Relaxed structures from a DFT study of interstitial Cl in amorphous In-Ga-Zn oxide (In:Ga:Zn = 1:3:6)

They can include metastable forms and reference structures, such as a clean host or a free molecule. Learned potentials proposed many of the starting structures, and made any amorphous part.

A periodic cell (ClGa21In7O84Zn42, charge -1), relaxed in r2SCAN:
155
Lattice="12.4301 0 0 0 12.4301 0 0 0 12.4301" pbc="T T T"
O 0.552 4.309 0.241
Ga 8.133 9.539 0.233
Ga 3.614 8.783 0.326
Zn 5.578 11.483 0.262
Zn 3.472 1.531 0.428
Zn 6.221 6.833 0.476
Zn 5.189 4.071 0.782
O 3.507 5.147 0.829
O 4.987 9.818 0.947
O 7.489 11.14 0.93
Zn 11.361 3.362 1.066
Ga 8.817 12.389 1.212
O 4.509 0.232 1.436
Ga 1.963 4.298 1.39
Zn 11.316 8.593 1.361
O 9.453 9.055 1.372
O 11.531 6.549 1.496
Zn 9.628 5.845 1.703
O 0.661 9.905 1.718
O 2.514 2.6 1.76
O 2.742 8.122 1.777
O 10.646 12.151 1.844
O 9.681 3.857 2.021
O 5.917 3.028 2.225
O 5.698 6.126 2.153
Zn 6.031 1.012 2.324
O 7.943 1.136 2.285
Zn 7.93 3.127 2.44
Zn 0.069 11.569 2.596
O 12.25 2.821 2.73
In 3.612 6.453 2.749
Zn 5.269 9.521 2.803
O 1.693 0.161 2.874
O 1.694 5.376 2.879
O 7.077 8.727 2.984
Ga 1.366 1.931 3.117
Zn 0.208 6.801 3.077
Ga 1.896 9.298 3.117
Zn 3.578 12.193 3.142
O 8.545 6.455 3.276
In 9.085 8.622 3.429
Ga 6.516 7.058 3.497
O 11.177 8.291 3.465
O 3.449 10.29 3.629
Zn 10.186 0.023 3.748
Zn 10.641 3.256 3.667
O 4.683 7.844 3.954
O 4.995 0.956 4.127
O 1.587 7.738 4.14
In 5.179 3.161 4.21
O 7.378 3.709 4.346
O 0.658 10.371 4.274
O 4.128 4.943 4.424
O 9.708 1.751 4.492
O 12.026 0.451 4.587
O 2.219 2.604 4.603
Zn 2.187 4.5 4.587
O 9.71 10.744 4.591
Cl 6.34 10.907 4.631
O 10.515 4.638 5.045
In 8.476 5.358 5.12
Zn 4.069 9.255 5.22
In 11.352 9.446 5.189
O 6.71 6.621 5.31
Zn 8.054 2.242 5.38
Ga 0.837 11.826 5.392
O 9.308 8.253 5.734
Ga 5.699 0.53 5.893
Zn 10.983 1.403 5.908
O 0.954 5.153 5.888
Zn 4.959 5.956 5.938
Zn 1.423 7.032 5.94
Zn 8.579 11.335 6.072
O 5.409 2.383 6.212
Zn 7.32 8.343 6.243
O 2.105 0.276 6.324
O 7.543 0.572 6.306
Ga 11.819 4.382 6.291
Zn 2.021 2.203 6.463
O 12.164 7.995 6.57
O 5.398 8.811 6.654
O 2.717 9.631 6.749
O 3.23 6.487 6.829
O 12.245 10.864 6.766
O 12.199 2.612 6.863
O 8.56 2.972 7.096
O 10.02 0.264 7.245
O 8.63 5.895 7.153
In 10.334 7.133 7.262
O 7.795 10.069 7.36
Zn 3.077 11.469 7.388
O 5.013 11.997 7.373
O 3.071 3.473 7.516
Zn 0.928 9.357 7.497
O 5.568 5.007 7.62
Zn 3.9 8.153 7.638
Ga 4.969 3.275 7.734
O 11.146 5.154 7.869
Zn 5.903 10.276 7.865
Ga 8.657 1.387 7.991
Ga 2.83 5.211 8.184
Ga 11.304 11.688 8.167
Zn 9.289 4.249 8.299
Zn 7.039 5.973 8.443
Ga 11.857 2.21 8.702
O 1.295 6.188 8.701
O -0.001 0.49 8.986
O 6.92 7.801 9.114
In 8.581 9.286 9.107
O 10.441 10.435 9.084
O 10.096 2.44 9.171
O 5.119 2.196 9.255
Ga 12.329 5.174 9.335
O 10.021 7.771 9.263
O 3.029 11.821 9.341
Zn 4.91 0.108 9.358
O 7.665 0.949 9.425
O 3.391 8.172 9.415
O 0.728 9.067 9.354
O 0.491 3.446 9.528
O 8.309 5.127 9.744
O 5.415 10.063 9.789
O 3.493 4.839 9.872
Ga 1.706 7.624 9.903
Zn 3.418 10.04 9.999
Zn 11.367 9.097 10.123
Zn 1.507 0.139 10.323
Zn 3.59 3.013 10.404
Ga 5.913 8.424 10.55
O 11.485 5.879 10.724
Zn 9.65 6.415 10.655
Zn 7.924 11.981 10.705
Ga 6.305 1.951 10.815
O 8.399 10.186 10.919
Zn 9.563 2.123 11.038
O 5.937 0.11 11.09
O 2.286 1.75 11.199
Zn 0.695 2.838 11.397
Zn 3.55 5.956 11.439
O 7.792 2.835 11.515
Ga 7.719 4.683 11.459
O 1.79 6.918 11.555
O 4.621 7.606 11.705
O 2.565 9.888 11.739
O 0.408 11.776 11.735
O 9.345 0.34 11.904
O 4.865 2.598 11.891
O 6.044 5.195 11.857
O 11.922 8.87 11.924
O 11.348 2.175 11.957
O 7.134 8.184 11.971
Zn 11.3 0.238 12.34
O 8.914 5.781 12.331
Zn 0.119 6.289 12.291
Ga 0.829 10.08 12.283

A periodic cell (ClGa21In7O84Zn42, charge -1), relaxed in HSE06:
155
Lattice="12.4301 0 0 0 12.4301 0 0 0 12.4301" pbc="T T T"
O 0.564 4.308 0.248
Ga 8.143 9.537 0.213
Ga 3.624 8.785 0.333
Zn 5.586 11.483 0.278
Zn 3.47 1.534 0.428
Zn 6.215 6.827 0.456
Zn 5.196 4.058 0.77
O 3.52 5.143 0.826
O 7.507 11.137 0.908
O 4.993 9.814 0.962
Zn 11.374 3.35 1.073
Ga 8.822 12.388 1.21
Zn 11.299 8.596 1.349
O 4.517 0.236 1.438
Ga 1.977 4.302 1.388
O 9.426 9.022 1.374
O 11.536 6.56 1.491
Zn 9.628 5.842 1.688
O 0.673 9.904 1.724
O 2.51 2.605 1.758
O 2.761 8.12 1.782
O 10.641 12.139 1.849
O 9.688 3.859 2.015
O 5.929 3.044 2.235
O 5.697 6.163 2.153
Zn 6.026 1.031 2.341
O 7.943 1.129 2.274
Zn 7.945 3.114 2.446
Zn 0.086 11.564 2.61
O 12.251 2.817 2.735
In 3.626 6.451 2.74
Zn 5.265 9.509 2.817
O 1.697 0.173 2.865
O 1.72 5.384 2.869
Ga 1.367 1.936 3.114
Zn 0.215 6.804 3.066
O 7.08 8.744 3.099
Ga 1.9 9.295 3.117
Zn 3.579 12.196 3.139
O 8.54 6.451 3.272
In 9.09 8.594 3.43
Ga 6.506 7.062 3.514
O 11.168 8.305 3.46
O 3.443 10.291 3.631
Zn 10.639 3.26 3.664
Zn 10.19 0.016 3.751
O 4.668 7.835 3.963
O 5 0.982 4.137
O 1.569 7.748 4.136
In 5.223 3.176 4.22
O 0.657 10.372 4.284
O 7.398 3.706 4.354
O 4.144 4.929 4.419
O 9.717 1.749 4.49
O 12.026 0.439 4.589
O 2.188 2.607 4.608
Zn 2.198 4.497 4.576
O 9.718 10.746 4.611
Cl 6.304 10.928 4.652
O 10.502 4.631 5.05
In 8.477 5.366 5.11
Zn 4.062 9.261 5.224
In 11.349 9.448 5.178
O 6.706 6.604 5.311
Zn 8.078 2.243 5.397
Ga 0.825 11.819 5.408
O 9.306 8.242 5.724
Ga 5.702 0.542 5.899
Zn 10.986 1.395 5.907
O 0.935 5.156 5.85
Zn 4.95 5.948 5.941
Zn 1.408 7.025 5.932
Zn 8.567 11.334 6.075
O 5.416 2.393 6.216
Zn 7.309 8.351 6.214
O 2.091 0.271 6.332
O 7.542 0.571 6.307
Ga 11.813 4.385 6.284
Zn 2.033 2.199 6.46
O 12.146 8.002 6.559
O 5.388 8.804 6.655
O 3.222 6.48 6.831
O 2.707 9.635 6.757
O 12.232 10.866 6.771
O 12.179 2.621 6.865
O 8.54 2.966 7.118
O 8.637 5.893 7.136
In 10.325 7.139 7.25
O 10.022 0.278 7.257
O 7.796 10.056 7.359
Zn 3.079 11.476 7.392
O 5.014 12.003 7.374
O 3.076 3.472 7.525
Zn 0.91 9.359 7.495
O 5.556 5.009 7.633
Zn 3.878 8.153 7.634
Ga 4.973 3.275 7.737
O 11.149 5.168 7.856
Zn 5.902 10.271 7.853
Ga 8.662 1.39 8.009
Ga 2.847 5.209 8.192
Ga 11.296 11.693 8.17
Zn 9.292 4.255 8.286
Zn 7.043 5.977 8.436
Ga 11.847 2.209 8.696
O 1.304 6.175 8.701
O 12.419 0.494 8.987
O 6.929 7.803 9.12
In 8.582 9.284 9.097
O 10.434 10.439 9.079
O 10.094 2.44 9.173
O 10.015 7.777 9.239
O 5.128 2.195 9.254
Ga 12.329 5.176 9.319
O 0.72 9.048 9.348
O 3.028 11.813 9.346
Zn 4.908 0.102 9.36
O 7.67 0.939 9.431
O 3.379 8.17 9.413
O 0.466 3.448 9.526
O 8.311 5.128 9.734
O 5.41 10.056 9.779
O 3.492 4.838 9.879
Ga 1.701 7.616 9.897
Zn 3.416 10.032 10.01
Zn 11.366 9.101 10.116
Zn 1.507 0.145 10.324
Zn 3.606 3.008 10.403
Ga 5.918 8.429 10.545
Zn 9.654 6.406 10.633
O 11.493 5.893 10.703
Zn 7.924 11.975 10.722
Ga 6.313 1.94 10.808
O 8.404 10.174 10.903
Zn 9.567 2.115 11.039
O 5.939 0.105 11.091
O 2.284 1.761 11.197
Zn 0.689 2.846 11.391
Ga 7.728 4.68 11.446
Zn 3.54 5.967 11.44
O 7.793 2.838 11.496
O 1.78 6.917 11.548
O 4.621 7.616 11.696
O 0.42 11.78 11.746
O 2.567 9.882 11.752
O 9.352 0.335 11.907
O 4.875 2.584 11.889
O 6.061 5.185 11.861
O 11.909 8.909 11.926
O 11.35 2.172 11.963
O 7.121 8.198 11.973
Zn 11.305 0.237 12.348
O 8.918 5.777 12.315
Zn 0.115 6.271 12.283
Ga 0.835 10.086 12.293
